Crystal record: Lu3AuO6 (P-1)

Lu3AuO6 was modelled from Lu3CuO6 (P-1; itself a constructed crystal) by replacing Cu by Au.

Method
The DFT code relaxed the cell in HSE06, with the DFT code's soft PAW datasets, plane waves to 420 eV, Gaussian smearing of 0.02 eV, and energies, forces and stresses corrected to twice the k-points along each axis by r2SCAN's change. A copy was also relaxed with r2SCAN, the machine-learned potential SevenNet-l3i5 and r2SCAN+rVV10.

Computing times, on virtual CPUs of a shared AMD EPYC server
Method | k-points | One run
HSE06 | 6×4×3 | 71 s on 2 CPUs
r2SCAN | 7×5×4 | 93 s on 1 CPU
r2SCAN+rVV10 | 7×5×4 | 45 s on 1 CPU
HSE12 | 5×3×3 | 88 s on 1 CPU
SevenNet-l3i5 | n/a | under 1 s on 1 CPU
One run is the wall time to compute the 10-atom cell from scratch, at fixed geometry with those k-points, plus any analysis of its bands, orbitals and charges, which differs between methods. Semilocal runs correct the energies, forces and stresses of HSE06 and HSE12 for a coarse k-mesh, and a single run's time leaves them out.

Structure
data_Lu3AuO6
_symmetry_space_group_name_H-M 'P-1'
_symmetry_Int_Tables_number 2
_cell_length_a 3.483
_cell_length_b 5.455
_cell_length_c 6.971
_cell_angle_alpha 89.36
_cell_angle_beta 77.63
_cell_angle_gamma 88.74
loop_
_atom_site_label
_atom_site_fract_x
_atom_site_fract_y
_atom_site_fract_z
O1 0.1228 0.1977 0.7152
O2 0.1651 0.6808 0.6035
O3 0.4754 0.2568 0.0326
Au1 0 0 0.5
Lu1 0 0 0
Lu2 0.3901 0.531 0.2628

Au has 4 O at 1.98 to 2.00 Å.

Properties
Property | HSE06 | r2SCAN | SevenNet-l3i5 | r2SCAN+rVV10
Band gap (eV) | 3.64 | 2.17 | n/a | 2.18
Formation energy (eV/atom) | −2.792 | −2.979 | −2.806 | −3.038
Volume per atom (Å³) | 12.93 | 12.86 | 13.05 | 12.72
Bulk modulus (GPa) | n/a | n/a | 153 | n/a
Harmonic-mean electron mass (m_e) | n/a | 1.676 | n/a | 1.717
Shear modulus (GPa) | n/a | n/a | 66 | n/a

In HSE06 the gap is indirect.

Stability
At 0 K, HSE06 finds no imaginary vibration at the zone centre.